Relaxed structures: R-3m RbLaS2(10-14) on Fd-3m Ge(100)

2 cells of RbLaS2(10-14) on 5 of Ge(100), with [1-210] along [01-3]; the film is strained by +4.1% and −1.5% in the plane and −0.3% along its normal. The learned potential PET-MAD placed the film on the substrate, for up to three pairs of terminations. DFT then relaxed up to 6 Å on each side of the interface, with the rest of the substrate held and the rest of the film rigid, and the same atoms of each slab alone.

The interface (80 Ge, 10 H, 12 La, 12 Rb and 24 S atoms), relaxed in r2SCAN+rVV10:
138
Lattice="4.0008 8.0016 0 -8.0016 4.0008 0 0 0 53.76" pbc="T T F"
H -2.807 2.016 6.627
H -1.188 2.007 6.632
H -6.807 6.016 6.627
H -5.189 6.008 6.632
H -2.807 6.016 6.627
H -1.188 6.008 6.632
H 1.194 6.016 6.627
H 2.812 6.008 6.632
H -2.807 10.017 6.627
H -1.188 10.009 6.632
Ge -3.996 2.009 7.572
Ge 0.005 2.009 7.572
Ge -3.996 6.01 7.572
Ge 0.005 6.01 7.572
Ge -3.996 10.011 7.572
Ge 0.003 0.008 8.949
Ge -3.997 4.009 8.949
Ge 0.003 4.009 8.949
Ge -3.997 8.01 8.949
Ge 0.003 8.01 8.949
Ge -5.998 4.005 10.358
Ge -1.997 4.005 10.358
Ge 2.004 4.005 10.358
Ge -1.997 8.006 10.358
Ge 2.004 8.006 10.358
Ge -1.999 2.005 11.779
Ge -6 6.005 11.779
Ge -1.999 6.005 11.779
Ge 2.001 6.005 11.779
Ge -2 10.006 11.779
Ge -4.001 2 13.196
Ge 0 2 13.196
Ge -4.001 6.001 13.196
Ge 0 6.001 13.196
Ge -4.001 10.002 13.196
Ge 0 0 14.61
Ge -4.001 4.001 14.61
Ge 0 4.001 14.61
Ge -4.001 8.002 14.61
Ge 0 8.002 14.61
Ge -6.001 4.001 16.025
Ge -2 4.001 16.025
Ge 2 4.001 16.025
Ge -2 8.002 16.025
Ge 2 8.002 16.025
Ge -2 2 17.439
Ge -6.001 6.001 17.439
Ge -2 6.001 17.439
Ge 2 6.001 17.439
Ge -2 10.002 17.439
Ge -4.001 2 18.854
Ge 0 2 18.854
Ge -4.001 6.001 18.854
Ge 0 6.001 18.854
Ge -4.001 10.002 18.854
Ge 0 0 20.268
Ge -4.001 4.001 20.268
Ge 0 4.001 20.268
Ge -4.001 8.002 20.268
Ge 0 8.002 20.268
Ge -6.001 4.001 21.683
Ge -2 4.001 21.683
Ge 2 4.001 21.683
Ge -2 8.002 21.683
Ge 2 8.002 21.683
Ge -2 2 23.097
Ge -6.001 6.001 23.097
Ge -2 6.001 23.097
Ge 2 6.001 23.097
Ge -2 10.002 23.097
Ge 0.012 1.926 24.497
Ge -3.999 2.09 24.482
Ge -0.004 5.935 24.511
Ge -4.007 6.052 24.513
Ge -4.004 10.01 24.558
Ge -0.023 8.033 25.764
Ge -0.018 3.877 25.938
Ge -4.009 4.084 25.936
Ge -3.996 8.02 25.999
Ge -3.984 11.991 26.024
Ge -1.908 7.917 27.298
Ge 1.899 8.13 27.325
Ge -2.033 3.912 27.366
Ge -5.984 7.836 27.447
Ge -5.957 4.073 27.45
Ge 1.029 5.988 28.071
Ge -1.361 5.914 28.648
Ge -1.39 9.946 28.594
Ge -2.629 1.993 28.861
Ge -6.482 5.937 29.034
S -2.603 9.791 30.652
S -4.82 5.734 30.86
Rb 1.721 4.824 31.294
Rb -0.363 0.737 31.434
La -3.978 2.862 31.452
La -2.126 6.879 31.466
S -1.436 4.098 31.839
S 0.493 7.971 31.79
S -4.166 2.875 34.33
S -2.2 6.903 34.356
Rb -5.476 6.013 34.483
La -1.432 4.032 34.62
La 0.553 8.01 34.605
Rb -3.439 10.04 34.564
S -0.727 1.149 34.796
S 1.3 5.157 34.787
S -1.361 3.975 37.49
S 0.64 7.976 37.49
La -0.645 1.118 37.697
Rb -4.647 3.117 37.698
La 1.356 5.119 37.697
Rb -2.647 7.118 37.698
S -5.932 6.261 37.906
S -3.932 10.262 37.906
S -0.571 1.079 40.597
S 1.43 5.08 40.597
Rb -1.857 4.222 40.805
La -5.856 6.224 40.804
Rb 0.144 8.223 40.805
La -3.856 10.225 40.804
S -5.142 3.366 41.013
S -3.142 7.367 41.013
S -5.799 6.191 43.715
S -3.798 10.192 43.715
Rb -1.056 1.324 43.885
La -5.111 3.35 43.922
Rb 0.944 5.324 43.885
La -3.11 7.351 43.922
S -2.351 4.471 44.043
S -0.351 8.472 44.043
S -4.941 3.265 46.773
La -2.175 4.381 46.806
S -2.94 7.266 46.773
La -0.175 8.382 46.806
S -1.611 1.603 47.125
S 0.389 5.604 47.125
Rb -6.269 6.432 47.111
Rb -4.268 10.433 47.111

The strained slab of R-3m RbLaS2(10-14) alone (12 La, 12 Rb and 24 S atoms), relaxed in r2SCAN+rVV10:
48
Lattice="4.0008 8.0016 0 -8.0016 4.0008 0 0 0 28.8" pbc="T T F"
Rb -0.215 0.895 6.52
Rb 1.784 4.894 6.52
S -4.868 5.721 6.526
S -2.868 9.722 6.525
La -4.291 2.932 6.819
La -2.291 6.934 6.82
S -1.541 4.056 6.858
S 0.46 8.057 6.858
S -4.117 2.844 9.591
S -2.116 6.845 9.591
La -1.374 3.973 9.726
La 0.627 7.973 9.726
Rb -5.421 5.996 9.767
Rb -3.42 9.998 9.766
S -0.689 1.13 9.933
S 1.312 5.13 9.933
S -1.342 3.955 12.638
S 0.658 7.956 12.638
La -0.626 1.098 12.845
Rb -4.628 3.097 12.846
La 1.374 5.099 12.845
Rb -2.628 7.098 12.846
S -5.913 6.242 13.054
S -3.913 10.242 13.054
S -0.552 1.059 15.745
S 1.449 5.06 15.745
Rb -1.838 4.202 15.953
La -5.837 6.204 15.952
Rb 0.163 8.203 15.953
La -3.837 10.205 15.952
S -5.123 3.346 16.161
S -3.123 7.347 16.161
S -5.78 6.171 18.863
S -3.78 10.172 18.863
Rb -1.037 1.304 19.033
Rb 0.963 5.305 19.033
La -5.092 3.33 19.07
La -3.092 7.331 19.07
S -2.332 4.451 19.191
S -0.332 8.452 19.191
S -4.922 3.245 21.921
S -2.921 7.246 21.921
La -2.157 4.361 21.954
La -0.156 8.362 21.954
S -1.593 1.583 22.273
S 0.408 5.584 22.273
Rb -6.25 6.412 22.259
Rb -4.25 10.413 22.259
